Relaxed structures from a DFT study of these cases:
- bis(ethylcyclopentadienyl)ruthenium adsorbed on a full inhibitor layer of butanethiol (bound by BuSH → C4H9* + S* + ½ H2; 2.7 per nm²) on bare W(110)
- the reaction Ru(EtCp)2 → C14H17Ru* + H* (by C-H scission; Ru(EtCp)2 = bis(ethylcyclopentadienyl)ruthenium) at a full inhibitor layer of butanethiol (bound by BuSH → C4H9* + S* + ½ H2; 2.7 per nm²) on bare W(110)
- the reaction [S]* + Ru(EtCp)2 → EtCp* + [S]Ru(EtCp)* (Ru(EtCp)2 = bis(ethylcyclopentadienyl)ruthenium) at a full inhibitor layer of butanethiol (bound by BuSH → C4H9* + S* + ½ H2; 2.7 per nm²) on bare W(110)
- the reaction Ru(EtCp)2 → Ru(EtCp)* + EtCp* (Ru(EtCp)2 = bis(ethylcyclopentadienyl)ruthenium) at a full inhibitor layer of butanethiol (bound by BuSH → C4H9* + S* + ½ H2; 2.7 per nm²) on bare W(110)
- bis(ethylcyclopentadienyl)ruthenium adsorbed on a full inhibitor layer of butanethiol (bound by BuSH → C4H9* + S* + ½ H2; 2.7 per nm²), less one molecule per cell, on bare W(110)
- the reaction Ru(EtCp)2 → C14H17Ru* + H* (by C-H scission; Ru(EtCp)2 = bis(ethylcyclopentadienyl)ruthenium) at a full inhibitor layer of butanethiol (bound by BuSH → C4H9* + S* + ½ H2; 2.7 per nm²), less one molecule per cell, on bare W(110)

They can include metastable forms and reference structures, such as a clean host or a free molecule. Learned potentials proposed many of the starting structures, and made any amorphous part.

A slab (C26H45RuS3W84), relaxed in r2SCAN+rVV10 with the first 42 atoms held:
159
Lattice="12.9382 0 0 -5.9863 11.47 0 0 0 27.5" pbc="T T F"
W 3.862 0.273 6
W 11.586 0.819 6
W 6.373 1.365 6
W 1.159 1.912 6
W 8.883 2.458 6
W 3.669 3.004 6
W -1.545 3.55 6
W 6.179 4.096 6
W 0.965 4.643 6
W 8.69 5.189 6
W 3.476 5.735 6
W -1.738 6.281 6
W 5.986 6.827 6
W 0.772 7.374 6
W 8.497 7.92 6
W 3.283 8.466 6
W -1.931 9.012 6
W 5.793 9.558 6
W 0.579 10.104 6
W -4.635 10.651 6
W 3.09 11.197 6
W 0 0 8.235
W 7.724 0.546 8.235
W 2.51 1.092 8.235
W 10.235 1.639 8.235
W 5.021 2.185 8.235
W -0.193 2.731 8.235
W 7.531 3.277 8.235
W 2.317 3.823 8.235
W 10.042 4.37 8.235
W 4.828 4.916 8.235
W -0.386 5.462 8.235
W 7.338 6.008 8.235
W 2.124 6.554 8.235
W -3.09 7.101 8.235
W 4.635 7.647 8.235
W -0.579 8.193 8.235
W 7.145 8.739 8.235
W 1.931 9.285 8.235
W -3.283 9.832 8.235
W 4.441 10.378 8.235
W -0.772 10.924 8.235
W 8.9 2.447 10.445
W -1.548 3.545 10.433
W 5.969 6.823 10.443
W 3.87 0.267 10.489
W 11.594 0.82 10.471
W 6.37 1.35 10.472
W 1.16 1.912 10.487
W 3.674 2.994 10.501
W 6.177 4.098 10.496
W 0.97 4.637 10.46
W 8.683 5.19 10.487
W 3.461 5.749 10.455
W -1.748 6.28 10.492
W 0.762 7.375 10.483
W 8.484 7.921 10.469
W 3.276 8.46 10.464
W -1.94 9.017 10.508
W 5.794 9.56 10.46
W 0.578 10.105 10.451
W -4.624 10.665 10.501
W 3.097 11.194 10.465
W 7.795 0.499 12.619
W -0.211 2.742 12.634
W 7.578 3.213 12.645
W 2.359 3.873 12.625
W 10.039 4.316 12.634
W -0.426 5.456 12.638
W 4.602 7.693 12.636
W 7.088 8.682 12.621
W 1.908 9.217 12.627
W 4.448 10.429 12.623
W 2.594 1.06 12.722
W 10.273 1.639 12.696
W 5.059 2.217 12.724
W 4.812 4.908 12.699
W 7.305 6.045 12.679
W 2.127 6.549 12.706
W -3.137 7.097 12.693
W -0.586 8.245 12.66
W -3.339 9.794 12.734
W -5.961 11.447 12.669
W -0.727 10.947 12.753
C 9.453 0.374 14.383
S 1.404 2.511 14.392
S -1.431 6.812 14.407
C 2.944 7.83 14.377
C -5.11 9.935 14.366
C 4.343 0.923 14.475
S 8.388 4.806 14.452
H 8.356 0.264 14.635
H 10.58 2.303 14.6
Ru 6.107 3.91 14.563
H 1.672 6.001 14.633
H 3.242 0.757 14.676
H 4.035 7.957 14.666
H 2.483 8.827 14.661
H 7.113 9.104 14.667
H -2.921 9.594 14.747
H 3.921 10.861 14.707
H 7.255 10.859 14.685
C -0.795 11.293 15.009
C 10.026 1.502 15.228
C 4.844 2.206 15.178
C 2.333 6.74 15.237
C -3.901 9.813 15.292
H -1.217 10.328 15.276
H 4.013 2.78 15.585
H 3.127 6.094 15.612
H 9.208 2.091 15.656
H 11.828 0.506 15.8
H 8.736 7.74 15.762
H -3.716 10.763 15.801
C 6.135 0.403 15.935
H 0.663 7.887 15.932
H 5.967 5.991 16.021
C 5.911 1.748 16.066
H 1.582 10.308 16.133
H -0.786 2.957 16.238
C 11.045 1.101 16.284
C -4.056 8.679 16.306
C 1.43 7.231 16.36
H 0.209 5.445 16.464
C 5.948 5.05 16.572
H -1.958 8.338 16.713
H 6.414 2.384 16.786
C 1.109 11.076 16.758
H 3.735 4.713 16.875
H 7.96 8.862 16.869
H 10.553 0.447 17.013
C 11.656 2.315 16.969
H 2.041 7.846 17.031
H 7.891 0.267 17.116
C 0.786 6.089 17.132
C 4.746 4.591 17.238
H 8.083 4.909 17.27
C -2.877 8.567 17.257
H 10.89 2.907 17.472
C 7.043 4.674 17.452
H 1.542 5.474 17.626
H -0.309 9.676 17.63
H -0.539 2.02 17.712
H -2.726 9.498 17.811
H 0.107 6.467 17.898
H -3.039 7.766 17.981
C 0.444 10.394 17.956
H 8.831 2.383 18.446
C 5.105 3.918 18.378
C 6.538 3.968 18.521
H 1.181 9.857 18.556
H -0.047 11.133 18.593
H 4.435 3.401 19.055
H 9.299 3.951 19.1
C 8.753 3.032 19.322
C 7.292 3.32 19.641
H 6.786 2.387 19.914
H 9.255 2.54 20.157
H 7.234 3.951 20.538

A slab (C26H45RuS3W84), relaxed in r2SCAN+rVV10 with the first 42 atoms held:
159
Lattice="12.9382 0 0 -5.9863 11.47 0 0 0 27.5" pbc="T T F"
W 3.862 0.273 6
W 11.586 0.819 6
W 6.373 1.365 6
W 1.159 1.912 6
W 8.883 2.458 6
W 3.669 3.004 6
W -1.545 3.55 6
W 6.179 4.096 6
W 0.965 4.643 6
W 8.69 5.189 6
W 3.476 5.735 6
W -1.738 6.281 6
W 5.986 6.827 6
W 0.772 7.374 6
W 8.497 7.92 6
W 3.283 8.466 6
W -1.931 9.012 6
W 5.793 9.558 6
W 0.579 10.104 6
W -4.635 10.651 6
W 3.09 11.197 6
W 0 0 8.235
W 7.724 0.546 8.235
W 2.51 1.092 8.235
W 10.235 1.639 8.235
W 5.021 2.185 8.235
W -0.193 2.731 8.235
W 7.531 3.277 8.235
W 2.317 3.823 8.235
W 10.042 4.37 8.235
W 4.828 4.916 8.235
W -0.386 5.462 8.235
W 7.338 6.008 8.235
W 2.124 6.554 8.235
W -3.09 7.101 8.235
W 4.635 7.647 8.235
W -0.579 8.193 8.235
W 7.145 8.739 8.235
W 1.931 9.285 8.235
W -3.283 9.832 8.235
W 4.441 10.378 8.235
W -0.772 10.924 8.235
W 8.9 2.446 10.444
W -1.548 3.545 10.433
W 5.969 6.824 10.442
W 3.869 0.268 10.49
W 11.594 0.82 10.472
W 6.369 1.349 10.472
W 1.16 1.912 10.488
W 3.674 2.994 10.501
W 6.177 4.098 10.495
W 0.97 4.636 10.461
W 8.683 5.19 10.485
W 3.461 5.749 10.455
W -1.748 6.281 10.492
W 0.762 7.375 10.483
W 8.484 7.922 10.467
W 3.275 8.46 10.465
W -1.939 9.018 10.509
W 5.794 9.56 10.46
W 0.578 10.104 10.452
W -4.624 10.665 10.502
W 3.097 11.193 10.465
W 7.794 0.498 12.618
W -0.213 2.741 12.635
W 7.578 3.21 12.639
W 2.358 3.871 12.626
W 10.041 4.315 12.632
W -0.424 5.456 12.638
W 4.604 7.694 12.635
W 7.088 8.684 12.62
W 1.908 9.214 12.629
W 4.447 10.428 12.624
W 2.594 1.061 12.724
W 10.272 1.638 12.695
W 5.061 2.217 12.725
W 4.813 4.91 12.696
W 7.306 6.048 12.676
W 2.129 6.546 12.707
W -3.137 7.097 12.69
W -0.584 8.244 12.661
W -3.339 9.796 12.735
W -5.962 11.448 12.67
W -0.726 10.948 12.758
C 9.446 0.372 14.381
S 1.398 2.511 14.397
S 8.386 4.801 14.441
S -1.434 6.81 14.406
C 2.953 7.816 14.384
C -5.114 9.937 14.368
C 4.345 0.931 14.479
H 8.348 0.253 14.63
H 10.568 2.3 14.612
Ru 6.105 3.922 14.556
H 1.693 5.978 14.635
H 3.243 0.771 14.681
H 4.046 7.943 14.667
H 2.493 8.809 14.674
H 7.109 9.104 14.666
H -2.928 9.581 14.749
H 3.918 10.863 14.71
H 7.249 10.858 14.69
C -0.8 11.294 15.009
C 9.999 1.507 15.231
C 4.858 2.209 15.181
C 2.348 6.719 15.243
C -3.906 9.806 15.294
H -1.237 10.339 15.288
H 9.168 2.096 15.634
H 4.03 2.785 15.59
H 3.143 6.075 15.622
H 8.717 7.735 15.756
H -3.716 10.755 15.805
C 6.137 0.397 15.935
H 11.807 0.553 15.865
H 0.671 7.861 15.926
H 5.774 6.016 15.952
C 5.926 1.744 16.065
H 1.572 10.292 16.108
C 10.987 1.119 16.321
H -0.886 3.001 16.344
C -4.07 8.671 16.305
C 1.435 7.207 16.359
C 5.894 5.103 16.538
H 0.221 5.417 16.45
H -1.977 8.313 16.717
C 1.1 11.048 16.748
H 6.434 2.382 16.782
H 7.945 8.857 16.865
H 10.484 0.443 17.022
C 11.528 2.344 17.044
H 3.753 4.552 16.986
H 2.039 7.824 17.035
H 7.883 0.224 17.128
H 8.062 5.26 17.145
C 0.789 6.063 17.125
C 4.791 4.538 17.29
C -2.897 8.547 17.26
C 7.068 4.895 17.366
H 10.718 2.918 17.5
H 1.542 5.451 17.626
H -0.313 9.613 17.567
H -0.708 2.065 17.831
H -2.74 9.474 17.817
H 0.099 6.438 17.884
C 0.419 10.338 17.921
H -3.066 7.744 17.979
H 8.55 2.082 18.404
C 5.29 3.95 18.427
C 6.712 4.177 18.484
H 1.152 9.806 18.53
H -0.099 11.058 18.557
H 4.719 3.397 19.163
H 7.144 1.568 19.337
C 8.028 2.209 19.356
C 7.633 3.676 19.55
H 8.538 4.291 19.564
H 8.686 1.859 20.155
H 7.161 3.791 20.531

A slab (C26H45RuS3W84), relaxed in r2SCAN+rVV10 with the first 42 atoms held:
159
Lattice="12.9382 0 0 -5.9863 11.47 0 0 0 27.5" pbc="T T F"
W 3.862 0.273 6
W 11.586 0.819 6
W 6.373 1.365 6
W 1.159 1.912 6
W 8.883 2.458 6
W 3.669 3.004 6
W -1.545 3.55 6
W 6.179 4.096 6
W 0.965 4.643 6
W 8.69 5.189 6
W 3.476 5.735 6
W -1.738 6.281 6
W 5.986 6.827 6
W 0.772 7.374 6
W 8.497 7.92 6
W 3.283 8.466 6
W -1.931 9.012 6
W 5.793 9.558 6
W 0.579 10.104 6
W -4.635 10.651 6
W 3.09 11.197 6
W 0 0 8.235
W 7.724 0.546 8.235
W 2.51 1.092 8.235
W 10.235 1.639 8.235
W 5.021 2.185 8.235
W -0.193 2.731 8.235
W 7.531 3.277 8.235
W 2.317 3.823 8.235
W 10.042 4.37 8.235
W 4.828 4.916 8.235
W -0.386 5.462 8.235
W 7.338 6.008 8.235
W 2.124 6.554 8.235
W -3.09 7.101 8.235
W 4.635 7.647 8.235
W -0.579 8.193 8.235
W 7.145 8.739 8.235
W 1.931 9.285 8.235
W -3.283 9.832 8.235
W 4.441 10.378 8.235
W -0.772 10.924 8.235
W 8.911 2.443 10.43
W -1.547 3.555 10.408
W 0.577 10.107 10.431
W 3.881 0.268 10.474
W 11.607 0.816 10.473
W 6.376 1.356 10.474
W 1.164 1.901 10.474
W 3.679 3.018 10.526
W 6.178 4.09 10.484
W 0.976 4.637 10.465
W 8.678 5.192 10.477
W 3.447 5.746 10.48
W -1.753 6.282 10.481
W 5.952 6.798 10.473
W 0.763 7.374 10.479
W 8.477 7.922 10.475
W 3.277 8.458 10.462
W -1.941 9.018 10.493
W 5.807 9.564 10.476
W -4.621 10.665 10.52
W 3.106 11.191 10.463
W 7.806 0.496 12.621
W -0.247 2.777 12.59
W 7.603 3.193 12.61
W 2.294 3.838 12.648
W 10.038 4.312 12.613
W -0.43 5.461 12.643
W -0.598 8.252 12.635
W 7.101 8.664 12.627
W 1.914 9.242 12.59
W 4.487 10.446 12.628
W 2.669 1.057 12.679
W 10.265 1.632 12.673
W 5.075 2.234 12.738
W 7.309 5.956 12.704
W 2.078 6.575 12.71
W -3.129 7.095 12.684
W 4.572 7.7 12.668
W -3.344 9.776 12.747
W -0.697 10.944 12.72
W 0.085 0.035 12.751
W 4.698 4.959 12.86
H 6.283 7.386 13.732
S 1.141 1.992 14.349
C 9.469 0.366 14.377
S -1.444 6.817 14.395
C 2.795 7.965 14.374
C -5.033 9.927 14.375
C 4.451 0.83 14.517
S 8.485 4.713 14.469
H 8.381 0.233 14.637
H 10.574 2.297 14.622
Ru 6.279 3.767 14.613
H 2.392 9.015 14.574
H 3.373 0.644 14.726
H 1.444 6.236 14.736
H 3.867 8.052 14.71
H 7.21 9.098 14.679
H -5.647 10.831 14.689
H 3.953 10.857 14.697
H -2.836 9.684 14.775
C 4.628 5.183 14.995
C -0.606 11.261 15.034
C 10.022 1.498 15.235
C 4.893 2.117 15.192
H -0.892 10.221 15.174
C 2.074 7.007 15.298
C -3.83 9.843 15.311
H 9.185 2.072 15.645
H 4.052 2.674 15.567
H 6.475 6.367 15.57
H 2.719 4.164 15.664
H 11.843 0.556 15.845
H 2.813 6.396 15.805
H 8.869 7.762 15.77
H -3.694 10.8 15.827
C 3.659 4.625 15.949
C 5.685 5.691 15.868
H 0.407 8.262 15.856
C 6.261 0.407 15.98
C 5.969 1.754 16.094
C 11.014 1.097 16.315
C 1.171 7.645 16.341
C -3.953 8.703 16.32
H 1.754 10.369 16.289
H -0.916 3.01 16.384
H -0.079 5.906 16.694
H -1.847 8.427 16.716
H 6.348 2.392 16.885
H 1.799 8.318 16.934
H 8.059 8.86 16.885
C 1.246 11.155 16.856
H 10.524 0.394 16.999
C 11.538 2.311 17.07
H 8.003 0.388 17.187
C 4.139 4.713 17.233
C 5.41 5.371 17.202
C 0.544 6.604 17.258
C -2.769 8.622 17.268
H 8.158 5.089 17.502
H 10.723 2.844 17.567
H -0.669 2.025 17.829
H 1.32 6.027 17.766
H -2.645 9.555 17.824
H -0.185 9.807 17.784
H -0.084 7.073 18.018
H -2.898 7.811 17.987
H 3.649 4.346 18.128
C 0.57 10.535 18.082
C 7.582 4.922 18.415
C 6.269 5.712 18.376
H 6.51 6.782 18.351
H 7.387 3.85 18.493
H 1.3 10.026 18.715
H 0.076 11.306 18.677
H 8.196 5.217 19.269
H 5.71 5.541 19.301

A slab (C26H45RuS3W84), relaxed in r2SCAN+rVV10 with the first 42 atoms held:
159
Lattice="12.9382 0 0 -5.9863 11.47 0 0 0 27.5" pbc="T T F"
W 3.862 0.273 6
W 11.586 0.819 6
W 6.373 1.365 6
W 1.159 1.912 6
W 8.883 2.458 6
W 3.669 3.004 6
W -1.545 3.55 6
W 6.179 4.096 6
W 0.965 4.643 6
W 8.69 5.189 6
W 3.476 5.735 6
W -1.738 6.281 6
W 5.986 6.827 6
W 0.772 7.374 6
W 8.497 7.92 6
W 3.283 8.466 6
W -1.931 9.012 6
W 5.793 9.558 6
W 0.579 10.104 6
W -4.635 10.651 6
W 3.09 11.197 6
W 0 0 8.235
W 7.724 0.546 8.235
W 2.51 1.092 8.235
W 10.235 1.639 8.235
W 5.021 2.185 8.235
W -0.193 2.731 8.235
W 7.531 3.277 8.235
W 2.317 3.823 8.235
W 10.042 4.37 8.235
W 4.828 4.916 8.235
W -0.386 5.462 8.235
W 7.338 6.008 8.235
W 2.124 6.554 8.235
W -3.09 7.101 8.235
W 4.635 7.647 8.235
W -0.579 8.193 8.235
W 7.145 8.739 8.235
W 1.931 9.285 8.235
W -3.283 9.832 8.235
W 4.441 10.378 8.235
W -0.772 10.924 8.235
W -1.543 3.536 10.411
W 8.482 7.918 10.433
W 0.585 10.118 10.429
W 3.881 0.293 10.468
W 11.594 0.809 10.477
W 6.371 1.37 10.496
W 1.151 1.905 10.48
W 8.891 2.445 10.458
W 3.677 2.989 10.516
W 6.167 4.092 10.509
W 0.97 4.633 10.455
W 8.679 5.192 10.48
W 3.461 5.757 10.478
W -1.746 6.274 10.478
W 5.975 6.836 10.493
W 0.766 7.369 10.476
W 3.278 8.464 10.462
W -1.93 9.014 10.475
W 5.78 9.543 10.49
W -4.634 10.657 10.49
W 3.093 11.195 10.469
W 7.78 0.509 12.636
W -0.236 2.737 12.613
W 2.322 3.868 12.617
W 10.07 4.284 12.59
W -0.44 5.461 12.643
W 7.385 6.067 12.646
W -0.587 8.244 12.631
W 1.899 9.241 12.592
W -3.277 9.806 12.559
W 4.431 10.397 12.609
W 2.601 1.042 12.697
W 10.256 1.606 12.7
W 7.56 3.242 12.697
W 4.771 4.931 12.668
W 2.075 6.558 12.69
W -3.099 7.127 12.681
W 7.116 8.783 12.72
W -0.705 10.935 12.729
W -5.935 11.418 12.701
W 5.084 2.229 12.847
W 4.59 7.606 12.842
H 8.115 7.454 13.73
C 9.441 0.358 14.411
S 1.355 2.448 14.371
S -1.427 6.834 14.412
C 2.65 7.998 14.429
C 4.183 0.699 14.51
S 8.665 4.677 14.458
H 3.064 0.547 14.622
H 10.597 2.271 14.6
H 2.12 8.993 14.606
H 8.348 0.246 14.673
Ru 6.345 4.535 14.65
C 5.017 6.264 14.716
C 7.276 9.926 14.667
H 3.912 10.846 14.727
H 7.048 11.042 14.725
H 1.434 6.167 14.765
H 3.68 8.228 14.807
H -3.489 10.008 14.909
C -0.965 11.038 14.984
C 4.721 1.907 15.121
H 3.45 4.656 15.057
C 10.015 1.499 15.235
H 6.415 9.545 15.236
H -1.406 10.07 15.202
C 2.014 6.955 15.341
H 4.026 2.696 15.365
C 4.375 5.119 15.378
H 6.872 7.313 15.439
C -4.393 9.741 15.497
H 9.192 2.111 15.618
C 6.149 6.531 15.596
H -4.261 8.681 15.736
H 2.805 6.401 15.835
H 11.845 0.601 15.881
C 5.95 0.142 15.951
C 5.773 1.492 16.016
H 0.291 8.082 15.994
H 1.605 10.274 16.159
C 11.003 1.132 16.33
H -0.96 3.062 16.372
C 1.088 7.478 16.43
H 1.512 0.159 16.529
C 5.092 4.735 16.549
H 6.352 2.173 16.624
H -0.067 5.656 16.636
C 6.194 5.614 16.691
H 8.887 6.46 16.753
C -4.397 10.565 16.785
C 0.887 10.807 16.796
H 10.519 0.432 17.021
C 11.501 2.367 17.068
H 1.681 8.141 17.07
H 4.824 3.931 17.219
H -2.279 10.724 17.233
C 0.511 6.34 17.261
H 0.306 10.012 17.278
H -5.321 10.319 17.325
H 8.227 0.923 17.407
H 10.674 2.894 17.553
H 1.308 5.764 17.741
C 8.319 6.601 17.676
H 7.92 7.618 17.678
C -3.19 10.329 17.685
H -0.705 2.105 17.833
C 7.2 5.577 17.802
C 7.62 0.134 17.856
H 7.62 4.568 17.865
H -3.04 9.262 17.869
H -0.15 6.718 18.043
H 2.299 10.957 18.432
H 9.013 6.515 18.513
H 6.923 0.607 18.551
H 6.663 5.735 18.745
H -3.319 10.821 18.652

A slab (C26H45RuS3W84), relaxed in r2SCAN+rVV10 with the first 42 atoms held:
159
Lattice="12.9382 0 0 -5.9863 11.47 0 0 0 27.5" pbc="T T F"
W 3.862 0.273 6
W 11.586 0.819 6
W 6.373 1.365 6
W 1.159 1.912 6
W 8.883 2.458 6
W 3.669 3.004 6
W -1.545 3.55 6
W 6.179 4.096 6
W 0.965 4.643 6
W 8.69 5.189 6
W 3.476 5.735 6
W -1.738 6.281 6
W 5.986 6.827 6
W 0.772 7.374 6
W 8.497 7.92 6
W 3.283 8.466 6
W -1.931 9.012 6
W 5.793 9.558 6
W 0.579 10.104 6
W -4.635 10.651 6
W 3.09 11.197 6
W 0 0 8.235
W 7.724 0.546 8.235
W 2.51 1.092 8.235
W 10.235 1.639 8.235
W 5.021 2.185 8.235
W -0.193 2.731 8.235
W 7.531 3.277 8.235
W 2.317 3.823 8.235
W 10.042 4.37 8.235
W 4.828 4.916 8.235
W -0.386 5.462 8.235
W 7.338 6.008 8.235
W 2.124 6.554 8.235
W -3.09 7.101 8.235
W 4.635 7.647 8.235
W -0.579 8.193 8.235
W 7.145 8.739 8.235
W 1.931 9.285 8.235
W -3.283 9.832 8.235
W 4.441 10.378 8.235
W -0.772 10.924 8.235
W -1.552 3.549 10.434
W 5.968 6.827 10.441
W 3.868 0.267 10.495
W 11.593 0.822 10.469
W 6.376 1.355 10.469
W 1.155 1.91 10.481
W 8.897 2.442 10.452
W 3.667 2.99 10.499
W 6.181 4.104 10.495
W 0.971 4.636 10.463
W 8.682 5.194 10.487
W 3.46 5.745 10.455
W -1.747 6.28 10.492
W 0.763 7.373 10.482
W 8.483 7.923 10.468
W 3.274 8.458 10.464
W -1.941 9.013 10.5
W 5.795 9.562 10.46
W 0.582 10.107 10.456
W -4.624 10.671 10.506
W 3.102 11.188 10.453
W 7.803 0.476 12.641
W -0.194 2.739 12.634
W 7.578 3.228 12.643
W 2.355 3.853 12.625
W 10.035 4.32 12.633
W -0.423 5.455 12.64
W 4.599 7.695 12.639
W 7.084 8.695 12.62
W 1.906 9.21 12.63
W 4.442 10.429 12.606
W 10.284 1.642 12.695
W 5.064 2.241 12.703
W 4.809 4.929 12.699
W 7.29 6.062 12.68
W 2.127 6.542 12.711
W -3.146 7.092 12.691
W -0.583 8.241 12.656
W -3.338 9.792 12.725
W -0.752 10.929 12.718
W -5.95 11.457 12.67
W 2.631 1.066 12.804
H 6.917 1.77 13.681
C 9.485 0.35 14.384
C 4.19 0.964 14.365
S 1.387 2.461 14.421
S -1.437 6.822 14.405
C 2.933 7.842 14.377
C -5.122 9.962 14.357
S 8.359 4.829 14.451
H 8.39 0.199 14.637
H 10.559 2.313 14.592
Ru 6.06 3.956 14.58
H 1.662 6.013 14.642
H 4.025 7.967 14.666
H 2.475 8.84 14.66
H 7.101 9.125 14.652
H -2.958 9.53 14.735
H 3.977 10.852 14.711
H 7.24 10.878 14.69
C -1.002 11.373 14.991
C 4.687 2.23 15.098
H -1.333 10.347 15.125
C 10.018 1.503 15.22
C 2.321 6.756 15.242
C -3.914 9.829 15.28
H 3.866 2.879 15.398
H 9.179 2.077 15.63
H 3.116 6.116 15.623
H -3.673 10.792 15.736
H 11.835 0.557 15.837
H 8.645 7.783 15.802
C 5.91 0.449 15.944
H 0.65 7.91 15.923
H 5.899 6.041 16.024
C 5.688 1.798 16.059
H 1.351 10.352 16.125
H -0.827 3.019 16.21
C 11.033 1.148 16.295
C -4.114 8.729 16.324
C 1.415 7.258 16.359
H 0.194 5.472 16.479
C 5.873 5.091 16.559
H -2.03 8.336 16.747
H 6.151 2.435 16.803
C 0.896 11.126 16.757
H 3.658 4.764 16.873
H 7.907 8.961 16.878
H 10.545 0.504 17.036
C 11.612 2.393 16.953
H 2.025 7.88 17.024
H 7.69 0.322 17.081
C 0.769 6.124 17.141
C 4.67 4.639 17.232
H 8.01 4.919 17.249
C -2.946 8.597 17.284
H 10.827 2.989 17.423
C 6.969 4.695 17.432
H 1.522 5.515 17.646
H -0.592 2.135 17.718
H -0.474 9.723 17.691
H -2.773 9.53 17.824
H 0.086 6.511 17.9
H -3.133 7.81 18.017
C 0.275 10.458 17.985
H 8.81 2.489 18.41
C 5.028 3.958 18.366
C 6.462 3.989 18.5
H 1.036 9.944 18.575
H -0.211 11.2 18.621
H 4.355 3.441 19.04
H 9.207 4.046 19.134
C 8.691 3.099 19.309
C 7.215 3.319 19.608
H 6.74 2.356 19.828
H 9.196 2.593 20.134
H 7.113 3.906 20.53

A slab (C26H45RuS3W84), relaxed in r2SCAN+rVV10 with the first 42 atoms held:
159
Lattice="12.9382 0 0 -5.9863 11.47 0 0 0 27.5" pbc="T T F"
W 3.862 0.273 6
W 11.586 0.819 6
W 6.373 1.365 6
W 1.159 1.912 6
W 8.883 2.458 6
W 3.669 3.004 6
W -1.545 3.55 6
W 6.179 4.096 6
W 0.965 4.643 6
W 8.69 5.189 6
W 3.476 5.735 6
W -1.738 6.281 6
W 5.986 6.827 6
W 0.772 7.374 6
W 8.497 7.92 6
W 3.283 8.466 6
W -1.931 9.012 6
W 5.793 9.558 6
W 0.579 10.104 6
W -4.635 10.651 6
W 3.09 11.197 6
W 0 0 8.235
W 7.724 0.546 8.235
W 2.51 1.092 8.235
W 10.235 1.639 8.235
W 5.021 2.185 8.235
W -0.193 2.731 8.235
W 7.531 3.277 8.235
W 2.317 3.823 8.235
W 10.042 4.37 8.235
W 4.828 4.916 8.235
W -0.386 5.462 8.235
W 7.338 6.008 8.235
W 2.124 6.554 8.235
W -3.09 7.101 8.235
W 4.635 7.647 8.235
W -0.579 8.193 8.235
W 7.145 8.739 8.235
W 1.931 9.285 8.235
W -3.283 9.832 8.235
W 4.441 10.378 8.235
W -0.772 10.924 8.235
W -1.554 3.55 10.436
W 5.969 6.827 10.442
W 3.867 0.266 10.491
W 11.592 0.822 10.47
W 6.375 1.353 10.47
W 1.154 1.911 10.481
W 8.898 2.442 10.453
W 3.667 2.99 10.498
W 6.181 4.104 10.495
W 0.971 4.637 10.462
W 8.682 5.194 10.488
W 3.459 5.747 10.455
W -1.747 6.281 10.491
W 0.763 7.374 10.483
W 8.481 7.923 10.466
W 3.275 8.458 10.464
W -1.939 9.012 10.499
W 5.795 9.562 10.461
W 0.583 10.106 10.457
W -4.626 10.672 10.504
W 3.101 11.187 10.454
W 7.801 0.475 12.645
W -0.193 2.739 12.632
W 7.578 3.225 12.641
W 2.356 3.852 12.626
W 10.033 4.326 12.638
W -0.42 5.454 12.636
W 4.6 7.698 12.639
W 7.086 8.695 12.624
W 1.905 9.209 12.632
W 4.44 10.428 12.607
W 10.286 1.643 12.695
W 5.066 2.237 12.701
W 4.808 4.928 12.697
W 7.296 6.062 12.682
W 2.128 6.542 12.713
W -3.146 7.097 12.687
W -0.585 8.24 12.659
W -3.341 9.792 12.719
W -0.754 10.93 12.717
W -5.95 11.454 12.672
W 2.628 1.069 12.795
H 6.931 1.771 13.696
C 4.19 0.966 14.347
C 9.489 0.354 14.388
S 1.386 2.454 14.42
S -1.448 6.804 14.403
C 2.936 7.837 14.381
C -5.124 9.957 14.37
S 8.332 4.811 14.463
H 8.394 0.213 14.648
H 10.588 2.308 14.582
Ru 6.036 3.947 14.578
H 1.688 5.989 14.634
H 4.029 7.965 14.666
H 2.474 8.832 14.669
H 7.121 9.113 14.683
H -2.948 9.556 14.697
H 3.978 10.855 14.714
H 7.231 10.87 14.699
C -1.04 11.36 14.983
C 4.699 2.221 15.101
H -1.4 10.347 15.118
C 10.037 1.507 15.215
C 2.332 6.743 15.241
C -3.891 9.87 15.26
H 3.865 2.854 15.407
H 9.207 2.093 15.623
H 3.131 6.111 15.628
H -3.649 10.853 15.67
H 11.862 0.572 15.819
H 8.755 7.838 15.895
H 0.643 7.875 15.91
C 5.841 0.403 15.982
H 5.747 6.021 15.974
C 5.658 1.756 16.096
H 1.401 10.433 16.138
H -0.837 3.033 16.24
C 11.053 1.144 16.287
C 1.407 7.226 16.35
H 0.21 5.422 16.431
C -4.007 8.814 16.36
C 5.771 5.081 16.531
H -1.886 8.496 16.68
C 0.73 10.99 16.808
H 6.098 2.391 16.855
H 3.577 4.64 16.854
H 10.57 0.48 17.013
C 11.614 2.383 16.97
H 2.002 7.846 17.03
H 8.041 9.047 16.954
C 0.762 6.076 17.11
C 4.59 4.601 17.228
H 7.907 5.087 17.247
C -2.777 8.768 17.254
H 0.108 10.215 17.275
H 8.151 1.024 17.425
C 6.882 4.801 17.432
H 10.822 2.957 17.455
H 1.513 5.474 17.625
H -0.584 2.118 17.726
H -2.595 9.738 17.723
C 7.519 0.253 17.872
H 0.058 6.447 17.857
H -2.898 8.025 18.044
C 4.979 4.014 18.403
H 2.174 11.035 18.426
C 6.409 4.141 18.543
H 6.859 0.751 18.584
H 8.954 2.992 18.677
H 4.332 3.505 19.107
H 9.075 4.635 19.304
C 8.692 3.635 19.521
C 7.185 3.653 19.726
H 6.84 2.647 19.995
H 9.21 3.262 20.405
H 6.942 4.277 20.595
